Relaxed structures from a DFT study of an O vacancy near the interface of HfO2 on Si(001)

They can include metastable forms and reference structures, such as a clean host or a free molecule. Learned potentials proposed many of the starting structures, and made any amorphous part.

A periodic cell (H8Hf78O179Si208), relaxed in HSE06:
473
Lattice="10.8885 10.8885 0 -10.8885 10.8885 0 -0.3885 -0.5417 31.6355" pbc="T T T"
O 1.339 9.356 0.181
O 1.344 20.245 0.185
O 1.187 4.138 0.3
O 1.192 15.035 0.311
Si -3.244 8.395 0.403
Si 7.652 8.397 0.404
Si 0.169 10.482 0.407
Si 5.386 10.728 0.442
Si 0.169 21.368 0.409
Si -5.51 10.724 0.452
Si 2.403 3.07 0.553
Si 2.402 13.96 0.572
Si -0.023 5.184 0.65
Si 2.399 8.226 0.705
Si -5.049 15.857 0.743
Si 5.838 15.858 0.734
Si -0.02 16.078 0.665
Si 2.4 19.113 0.712
Si -3.439 14.071 0.773
Si 7.447 14.071 0.768
Si 1.236 1.313 1.687
Si -1.553 9.485 1.704
Si 9.338 9.485 1.71
Si 1.233 12.201 1.693
Si -1.58 4.033 1.938
Si 3.976 4.1 1.933
Si -4.191 6.798 1.9
Si 6.7 6.801 1.901
Si -6.952 9.509 1.891
Si 3.939 9.512 1.88
Si -4.346 12.229 1.873
Si 6.543 12.23 1.872
Si -1.58 14.922 1.945
Si 3.979 14.993 1.939
Si 1.139 6.746 1.966
Si 1.141 17.638 1.979
Si -2.865 10.87 3.129
Si 8.023 10.873 3.129
Si -0.157 2.606 3.154
Si -5.601 8.126 3.238
Si 5.286 8.13 3.234
Si -0.256 8.153 3.207
Si -8.335 10.908 3.187
Si 2.557 10.906 3.185
Si -0.158 13.494 3.16
Si -0.256 19.044 3.215
Si 2.588 5.443 3.273
Si -2.837 5.476 3.303
Si -5.671 13.551 3.298
Si 5.221 13.552 3.3
Si 2.591 16.333 3.281
Si -2.837 16.367 3.305
Si 1.195 4.018 4.531
Si -4.218 9.515 4.533
Si 1.161 9.524 4.52
Si 6.67 9.517 4.532
Si 1.197 14.906 4.536
Si 1.161 20.415 4.526
Si 3.913 6.809 4.622
Si -7.015 12.208 4.637
Si -1.528 12.194 4.553
Si 3.875 12.208 4.637
Si 9.362 12.196 4.551
Si -4.259 14.957 4.579
Si 6.632 14.957 4.58
Si 3.915 17.697 4.63
Si -1.504 6.808 4.66
Si -1.505 17.697 4.664
Si -0.128 5.399 5.929
Si 2.52 8.17 5.922
Si -5.595 10.846 5.922
Si -0.184 10.85 5.929
Si 5.294 10.846 5.922
Si 10.703 10.853 5.931
Si -2.884 13.58 5.91
Si 8.007 13.58 5.911
Si -0.128 16.287 5.932
Si 2.52 19.06 5.926
Si 2.523 2.7 5.959
Si 5.268 5.42 5.953
Si -2.901 8.17 5.952
Si 7.986 8.172 5.953
Si 2.525 13.586 5.962
Si 5.271 16.306 5.957
Si 1.163 1.334 7.291
Si -1.519 4.053 7.267
Si 3.9 4.059 7.31
Si -4.255 6.796 7.292
Si 1.204 6.774 7.302
Si 6.63 6.798 7.289
Si -6.977 9.502 7.274
Si -1.535 9.505 7.315
Si 3.911 9.501 7.271
Si 9.351 9.508 7.316
Si -4.248 12.221 7.285
Si 1.163 12.219 7.29
Si 6.642 12.221 7.286
Si -1.52 14.941 7.266
Si 3.903 14.945 7.314
Si 1.204 17.663 7.305
Si -0.179 2.702 8.648
Si -2.875 5.428 8.613
Si -5.635 8.135 8.644
Si 5.253 8.137 8.644
Si -8.339 10.867 8.618
Si 2.551 10.864 8.617
Si -0.179 13.589 8.646
Si -2.878 16.317 8.608
Si 2.555 5.421 8.685
Si -0.177 8.128 8.659
Si -2.899 10.865 8.672
Si 7.988 10.866 8.675
Si -5.615 13.577 8.651
Si 5.276 13.575 8.656
Si 2.557 16.31 8.686
Si -0.179 19.018 8.658
Si -1.53 1.354 10.011
Si 1.175 4.048 10.028
Si -4.232 4.083 9.97
Si -6.956 6.778 10.034
Si -1.535 6.757 10.015
Si 3.931 6.778 10.033
Si -9.68 9.503 9.98
Si -4.289 9.493 10.012
Si 1.21 9.501 9.981
Si 6.597 9.495 10.014
Si -7.004 12.215 9.997
Si -1.53 12.241 10.009
Si 3.886 12.21 9.999
Si 1.178 14.933 10.026
Si -4.236 14.972 9.964
Si -1.54 17.646 10.011
Si -0.138 -0.01 11.332
Si -2.874 2.752 11.342
Si -2.945 8.09 11.349
Si 7.94 8.09 11.348
Si -0.135 10.878 11.329
Si -2.88 13.64 11.334
Si 2.538 2.675 11.383
Si -5.586 5.396 11.373
Si -0.172 5.412 11.4
Si 5.3 5.395 11.371
Si -8.332 8.153 11.357
Si 2.559 8.151 11.359
Si -5.665 10.857 11.367
Si 5.224 10.856 11.376
Si 2.541 13.562 11.384
Si -0.176 16.299 11.39
Si -1.539 9.493 12.575
Si 9.345 9.491 12.576
Si -4.311 12.316 12.614
Si 6.578 12.32 12.619
Si 3.93 4.028 12.709
Si 1.24 6.769 12.714
Si 3.935 14.914 12.71
Si 1.232 17.655 12.703
Si 1.187 1.325 12.779
Si -1.532 4.065 12.788
Si -4.265 6.731 12.793
Si 6.621 6.73 12.792
Si -7.01 9.493 12.769
Si 3.879 9.485 12.777
Si 1.191 12.21 12.778
Si -1.534 14.949 12.774
Si -2.906 10.932 13.798
Si 7.976 10.927 13.8
Si -0.199 8.15 13.942
Si -0.206 19.031 13.939
Si 2.638 5.404 14.083
Si -5.673 8.094 14.116
Si 5.213 8.08 14.129
Si -5.625 13.581 14.117
Si -0.14 13.613 14.143
Si 5.277 13.593 14.128
Si 2.63 16.294 14.066
Si -0.135 2.725 14.154
Si -2.901 5.375 14.202
Si -8.351 10.859 14.176
Si 2.544 10.859 14.179
Si -2.897 16.26 14.19
Si -4.217 9.596 15.141
Si 6.666 9.588 15.146
Si -1.666 1.331 15.281
Si -1.648 12.208 15.285
Si -1.423 6.775 15.391
Si -9.78 9.42 15.401
Si 1.118 9.421 15.409
Si -1.427 17.654 15.394
Si 1.297 4.091 15.503
Si -6.934 12.192 15.543
Si 3.97 12.192 15.537
Si 1.29 14.975 15.483
Si -4.311 4.05 15.614
Si -6.985 6.731 15.581
Si 3.916 6.713 15.617
Si -4.301 14.911 15.58
Si 8.107 8.344 16.423
Si -2.77 8.358 16.421
Si 10.319 10.609 16.527
Si 1.976 7.611 16.63
Si -0.555 10.606 16.552
Si 1.975 18.505 16.621
Si 0.32 5.862 16.704
Si -5.343 10.882 16.736
Si 5.551 10.875 16.749
Si 0.331 16.747 16.695
Si -3.212 13.182 16.756
Si 7.67 13.195 16.771
Si 2.897 13.847 16.843
Si 2.9 2.958 16.876
Si 5.134 5.191 17.09
Si 5.086 16.132 17.088
O -1.707 9.499 17.189
O 9.178 9.489 17.18
O -3.892 7.672 17.328
O -4.258 12.003 17.3
O 6.642 11.995 17.291
O 7.005 7.665 17.359
O 4.023 4.008 17.548
O 3.968 14.95 17.478
H -2.519 13.725 17.949
O -0.287 0.418 17.994
H -2.495 2.828 17.952
H 2.174 8.046 18.029
O -5.895 9.917 17.963
O 5.016 9.908 17.983
O -0.283 11.307 18.016
H 2.198 18.926 18.021
O -0.048 5.416 18.209
O 2.349 13.148 18.209
O -0.019 16.293 18.205
O 2.33 2.309 18.26
O 5.728 5.743 18.514
O -5.292 5.881 18.511
Hf -4.941 8.042 19
Hf 5.97 7.953 19.055
Hf -1.655 10.243 19.299
Hf 9.261 10.208 19.272
O -3.184 9.014 19.406
O 7.704 9.005 19.449
Hf 0.977 1.408 19.454
O -9.223 10.309 19.546
O 1.701 10.301 19.533
Hf 1.033 12.292 19.45
O -7.002 7.938 19.598
O 3.887 7.858 19.56
Hf -7.219 10.028 19.724
Hf 3.687 9.984 19.706
O 5.953 14.235 19.696
O -0.347 2.846 19.777
O -2.315 6.201 19.841
O -0.273 13.735 19.787
O -2.782 11.8 19.897
O 8.107 11.753 19.863
O -2.283 17.035 19.85
Hf -0.813 4.879 19.961
O 4.515 11.885 20.034
O -6.549 11.968 19.965
Hf -0.75 15.737 19.959
O -4.904 13.892 20.066
Hf -6.939 14.058 20.233
O -0.791 8.766 20.317
Hf 4.098 14.054 20.267
O -0.761 19.613 20.275
Hf -4.12 5.016 20.432
O 2.483 4.57 20.484
O 2.689 15.489 20.515
Hf -4.045 15.817 20.465
O -5.41 9.754 20.64
O -2.414 3.815 20.668
O 6.548 7.076 20.744
O -4.419 7.161 20.712
O 5.447 9.534 20.665
O -2.355 14.66 20.66
O -0.411 0.374 20.764
O -0.374 11.274 20.768
Hf -4.619 11.778 20.798
Hf 6.362 11.407 20.86
O 2.081 1.992 21.052
O 4.818 5.042 21.052
Hf 3.293 6.572 21.107
Hf -2.534 7.858 21.145
O 2.152 12.868 21.051
Hf 3.389 17.511 21.148
Hf -2.466 18.692 21.156
Hf -1.722 2.039 21.333
Hf -1.647 12.892 21.393
O 0.33 5.27 21.534
Hf -10.038 9.575 21.471
Hf 0.858 9.587 21.477
O 0.429 16.162 21.495
O 1.508 7.642 21.563
O -7.963 10.098 21.645
O 2.956 10.052 21.626
O 1.547 18.537 21.6
O -3.278 9.936 21.898
O 7.547 9.909 21.916
O 7.244 12.773 22.107
O -3.545 12.817 22.212
Hf 1.632 3.804 22.282
O 4.402 7.563 22.349
O 4.183 13.712 22.276
O -6.864 13.781 22.26
Hf 1.725 14.696 22.262
O -1.746 6.388 22.409
O -6.45 7.678 22.357
O -1.721 17.193 22.412
O -0.258 2.801 22.548
O -3.995 5.004 22.477
O -0.172 13.722 22.544
O -3.987 15.816 22.506
O 5.264 11.211 22.703
O -5.648 11.386 22.665
Hf 3.238 11.73 22.738
Hf 5.655 8.982 22.825
Hf -5.185 9.132 22.772
Hf -7.695 11.771 22.75
O -0.748 19.595 22.802
O 3.007 5.419 22.923
O -0.672 8.768 22.87
O 3.115 16.288 22.936
Hf 0.155 6.778 22.992
Hf 0.188 17.64 22.993
O 7.437 7.941 23.234
O -3.466 7.987 23.227
O 1.125 10.664 23.249
Hf -5.886 15.441 23.227
O -9.865 10.607 23.279
Hf 5.086 15.381 23.258
O 9.155 11.649 23.395
O -1.59 11.657 23.382
O 1.998 2.242 23.665
Hf 8.604 9.729 23.733
Hf -2.254 9.781 23.709
O 2.094 13.158 23.654
Hf -3.045 6.037 24.014
O 0.905 15.929 24.039
Hf -3.031 16.872 24.028
Hf 0.169 1.462 24.079
O 0.854 5.048 24.053
Hf 6.806 12.348 24.067
Hf -4.14 12.391 24.106
Hf 0.264 12.382 24.073
O 1.644 7.739 24.339
O -4.205 10.368 24.433
O -4.942 14.145 24.412
O 6.188 14.154 24.416
O 1.647 18.596 24.353
O -5.137 5.999 24.538
O 5.757 5.994 24.525
O 6.701 10.328 24.527
O -7.592 10.635 24.489
O 3.321 10.624 24.502
O -0.944 6.668 24.835
O -5.905 8.601 24.771
O 4.962 8.563 24.776
O -0.937 17.524 24.832
Hf 2.607 6.003 24.942
Hf 2.659 16.856 24.941
O 3.664 4.262 25.083
O 3.718 15.099 25.122
O -2.32 4.454 25.211
O -2.323 15.294 25.216
Hf -9.23 9.573 25.261
Hf 1.678 9.582 25.268
O 0.237 2.849 25.526
O 5.122 12.254 25.546
O 0.289 13.749 25.543
O -5.779 12.229 25.605
O -2.013 9.62 25.7
O 8.926 9.6 25.694
Hf -0.369 4.801 25.764
O -3.222 7.07 25.839
O -10.163 11.285 25.788
O 0.752 11.297 25.786
O -2.909 12.405 25.757
O 8.026 12.384 25.755
Hf -0.344 15.682 25.763
O -3.218 17.932 25.839
Hf -6.106 10.276 25.905
Hf 4.825 10.288 25.884
Hf 5.692 7.234 26.134
Hf -5.197 7.262 26.112
Hf -6.501 13.904 26.399
O 1.413 5.665 26.537
O -7.217 6.828 26.49
O 3.667 6.816 26.491
Hf 4.365 13.851 26.47
O 1.44 16.525 26.533
Hf -1.457 7.778 26.562
Hf -1.45 18.643 26.572
O 0.366 8.72 26.734
O 0.37 19.582 26.738
Hf -3.104 3.285 26.789
O -7.828 9.492 26.784
O 3.087 9.485 26.777
Hf -3.073 14.17 26.861
O -4.933 15.072 26.906
O 5.924 15.054 26.919
O -4.65 9.203 27.057
O 6.237 9.171 27.056
Hf 0.483 1.822 27.347
O 2.517 2.698 27.339
O -1.122 3.377 27.339
Hf -2.861 10.746 27.309
Hf 8.035 10.756 27.286
O -1.093 14.266 27.35
Hf 0.493 12.707 27.365
O 2.506 13.574 27.381
O -0.983 5.992 27.504
O -0.968 16.862 27.501
O -1.054 0.484 27.865
O 4.521 11.224 27.917
O -1.047 11.376 27.862
O -6.376 11.195 27.952
O -3.764 12.58 28.026
O 7.105 12.582 27.988
Hf 2.333 6.644 28.116
O -4.762 6.731 28.126
O 6.127 6.719 28.138
Hf 2.34 17.538 28.109
O -1.966 8.903 28.209
O 8.918 8.887 28.203
O -9.446 11.099 28.548
O 1.454 11.1 28.547
O -3.055 4.319 28.715
O 3.681 5.272 28.686
Hf -0.051 9.72 28.694
O -3.048 15.203 28.744
O 3.677 16.163 28.69
Hf -0.057 20.604 28.695
Hf -7.758 9.923 28.8
Hf 3.147 9.922 28.776
O -6.138 13.827 28.769
O 4.738 13.825 28.792
Hf -5.02 4.878 28.887
Hf -5.029 15.755 28.899
Hf -0.819 4.612 29.005
O -9.228 8.449 28.993
O 1.674 8.454 28.985
Hf -0.792 15.501 29.026
O 0.527 2.971 29.073
O 0.529 13.857 29.102
Hf 2.499 3.61 29.159
O 1.204 5.349 29.173
Hf -4.511 8.482 29.189
Hf 6.399 8.483 29.185
O -3.93 10.44 29.19
O 6.97 10.445 29.168
Hf 2.499 14.507 29.192
O 1.205 16.246 29.181
O -6.486 8.464 29.266
O 4.425 8.482 29.27
Hf -5.232 12.042 29.279
Hf 5.67 12.045 29.271
O -3.394 7.376 30.513
O 7.509 7.378 30.516
O -0.655 10.239 30.523
O 10.228 10.227 30.524
O -6.419 10.883 30.676
O 4.488 10.892 30.665
O -5.502 4.843 30.809
O -8.124 13.323 30.753
O 2.766 13.322 30.774
O -5.502 15.728 30.816
O -1.11 5.092 30.908
H -3.617 13.192 30.93
H 7.267 13.186 30.924
O -1.102 15.991 30.921
H 2.659 7.009 31.184
H 2.661 17.893 31.193
O -4.785 9.034 31.613
O 6.117 9.041 31.61
